Relaxed surfaces of Na2O2Y (P-3m1)

Miller indices refer to the conventional cell with roughly a = 3.4 Å, c = 17.4 Å. A slab's termination, or an adsorbate's site, needn't be the most stable one. Unless it was free, the lattice is the bulk crystal's, which may come from another functional.

A (0001) slab (4 Na, 4 O and 2 Y atoms), relaxed in r2SCAN+rVV10 with the first 4 atoms held:
10
Lattice="3.4093 0 0 -1.7047 2.9526 0 0 0 29.5006" pbc="T T F"
O 0 0 12.463
Y 0 1.968 13.629
O 1.705 0.984 14.793
Na 0 0 16.352
Na 0 0 7.685
Na 1.705 0.984 10.853
O 0 1.968 17.914
Y 1.705 0.984 19.077
O 0 0 20.246
Na 0 1.968 21.861
